Relaxed surfaces of YReB2 (Pnma)

Miller indices refer to the conventional cell with roughly a = 6.0 Å, b = 5.3 Å, c = 6.4 Å. A slab's termination, or an adsorbate's site, needn't be the most stable one. Unless it was free, the lattice is the bulk crystal's, which may come from another functional.

A (101) slab (24 B, 12 Re and 12 Y atoms), relaxed in r2SCAN:
48
Lattice="5.2904 0 0 0 8.758 0 0 0 27.2269" pbc="T T F"
Y 3.968 5.81 7.7
Y 1.323 1.635 7.785
Re 3.968 0.136 7.889
B 0.454 4.011 8.641
B 2.191 4.011 8.641
B 0.39 8.02 8.744
B 2.255 8.02 8.744
Re 3.968 2.828 9.121
Re 1.323 5.965 9.242
B 3.017 0.713 9.706
B 4.919 0.713 9.706
B 3.074 4.746 10.003
B 4.862 4.746 10.003
Y 3.968 7.098 10.662
Y 1.323 2.819 10.803
Re 1.323 8.602 10.821
Re 3.968 4.166 12.035
Y 3.968 1.186 12.086
Y 1.323 5.667 12.19
B 0.406 8.026 12.876
B 2.239 8.026 12.876
B 0.402 3.297 13.193
B 2.243 3.297 13.193
Re 1.323 1.225 13.589
Re 3.968 6.78 13.638
B 3.047 4.708 14.033
B 4.888 4.708 14.033
B 3.051 8.737 14.351
B 4.885 8.737 14.351
Y 3.968 2.338 15.037
Y 1.323 6.819 15.141
Re 1.323 3.839 15.192
Y 3.968 5.186 16.424
Re 3.968 8.161 16.406
Y 1.323 0.907 16.565
B 0.428 3.259 17.223
B 2.217 3.259 17.223
B 0.371 7.292 17.52
B 2.274 7.292 17.52
Re 3.968 2.04 17.985
Re 1.323 5.177 18.106
B 3.035 8.743 18.483
B 4.9 8.743 18.483
B 3.099 3.994 18.586
B 4.837 3.994 18.586
Re 1.323 7.869 19.338
Y 3.968 6.37 19.442
Y 1.323 2.195 19.527

A (011) slab (24 B, 12 Re and 12 Y atoms), relaxed in r2SCAN:
48
Lattice="5.9206 0 0 0 8.3449 0 0 0 26.856" pbc="T T F"
Y 3.036 1.7 7.695
Y 5.845 5.872 7.695
B 5.266 3.421 8.035
B 3.615 7.593 8.035
B 5.236 2.062 9.107
B 3.645 6.234 9.107
Re 1.134 3.43 9.162
Re 1.826 7.603 9.162
B 0.852 1.234 9.422
B 2.109 5.406 9.422
Re 3.904 4.096 9.495
Re 4.977 8.268 9.495
B 0.824 0.054 10.983
Y 2.89 1.63 11.047
B 2.136 4.227 10.983
Y 0.07 5.803 11.047
Y 5.839 2.529 11.729
Y 3.042 6.701 11.729
B 3.75 4.105 11.814
B 5.131 8.277 11.814
Re 1.063 0.088 13.186
B 3.749 2.933 13.246
Re 1.897 4.26 13.186
B 5.132 7.106 13.246
B 2.172 2.058 13.61
B 0.788 6.23 13.61
Re 4.023 0.731 13.67
Re 4.858 4.903 13.67
B 2.171 0.886 15.041
B 0.79 5.059 15.041
Y 0.082 2.462 15.127
Y 2.879 6.634 15.127
Y 3.031 3.361 15.809
Y 5.85 7.533 15.809
B 3.785 0.764 15.873
B 5.096 4.937 15.873
Re 2.017 0.895 17.361
B 5.069 3.757 17.434
Re 0.944 5.068 17.361
B 3.812 7.93 17.434
Re 4.786 1.561 17.694
B 0.685 2.929 17.749
Re 4.095 5.733 17.694
B 2.276 7.101 17.749
B 0.654 1.57 18.821
B 2.306 5.743 18.821
Y 2.885 3.291 19.161
Y 0.075 7.464 19.161

A (210) slab (32 B, 16 Re and 16 Y atoms), relaxed in r2SCAN:
64
Lattice="6.4536 0 0 0 12.1247 0 0 0 24.8116" pbc="T T F"
Y 5.46 2.481 7.806
Y 4.22 8.543 7.806
B 3.182 3.71 7.855
B 0.045 9.772 7.855
B 3.645 0.668 8.03
B 6.036 6.731 8.03
Re 4.397 5.405 8.392
Re 5.283 11.467 8.392
Re 2.183 2.037 8.783
Re 1.044 8.1 8.783
Y 1.131 4.952 8.913
Y 2.095 11.014 8.913
B 0.245 0.726 9.345
B 2.982 6.788 9.345
B 3.542 3.621 9.531
B 6.138 9.683 9.531
B 0.251 2.331 10.163
B 2.976 8.393 10.163
B 3.442 5.323 10.358
B 6.239 11.385 10.358
Y 4.279 1.14 10.589
Y 5.402 7.202 10.589
Re 5.32 3.974 10.803
Re 4.361 10.037 10.803
Re 1.208 0.624 11.375
Re 2.019 6.687 11.375
Y 2.173 3.516 11.691
Y 1.054 9.578 11.691
B 0.231 5.369 11.934
B 2.995 11.432 11.934
B 6.256 2.287 11.959
B 3.424 8.349 11.959
B 3.03 0.884 12.853
B 6.222 3.864 12.878
B 0.197 6.946 12.853
B 3.458 9.927 12.878
Y 4.28 5.718 13.121
Y 5.4 11.78 13.121
Re 4.435 2.547 13.437
Re 5.245 8.609 13.437
Re 1.134 5.259 14.008
Re 2.093 11.322 14.008
Y 1.052 2.032 14.223
Y 2.175 8.094 14.223
B 3.012 3.911 14.454
B 0.215 9.973 14.454
B 3.478 0.841 14.648
B 6.202 6.903 14.648
B 2.911 5.612 15.28
B 0.316 11.675 15.28
B 3.472 2.445 15.466
B 6.209 8.507 15.466
Y 5.322 4.282 15.899
Y 4.358 10.344 15.899
Re 5.41 1.134 16.029
Re 4.27 7.196 16.029
Re 2.057 3.829 16.419
Re 1.17 9.891 16.419
B 0.418 2.503 16.782
B 2.809 8.565 16.782
Y 2.234 0.691 17.006
B 3.272 5.524 16.957
Y 0.993 6.753 17.006
B 6.409 11.586 16.957

A (100) slab (16 B, 8 Re and 8 Y atoms), relaxed in r2SCAN:
32
Lattice="5.2904 0 0 0 6.4536 0 0 0 26.9508" pbc="T T F"
Y 1.323 0.943 7.684
B 2.966 2.904 8.507
B 4.97 2.904 8.507
Re 1.323 4.284 8.732
Re 3.968 1.2 9.461
B 0.447 6.266 9.776
B 2.199 6.266 9.776
Y 3.968 4.374 10.294
Y 1.323 2.204 10.629
B 3.051 0.224 11.335
B 4.885 0.224 11.335
Re 1.323 5.241 11.58
Re 3.968 2.049 12.391
B 0.404 3.468 12.705
B 2.242 3.468 12.705
Y 3.968 5.41 13.378
Y 1.323 1.044 13.573
B 3.049 2.986 14.246
B 4.887 2.986 14.246
Re 1.323 4.404 14.56
Re 3.968 1.212 15.371
B 0.406 6.23 15.615
B 2.239 6.23 15.615
Y 3.968 4.249 16.321
Y 1.323 2.08 16.657
B 3.092 0.187 17.175
B 4.844 0.187 17.175
Re 1.323 5.254 17.49
Re 3.968 2.169 18.219
B 0.32 3.55 18.444
B 2.325 3.55 18.444
Y 3.968 5.51 19.266
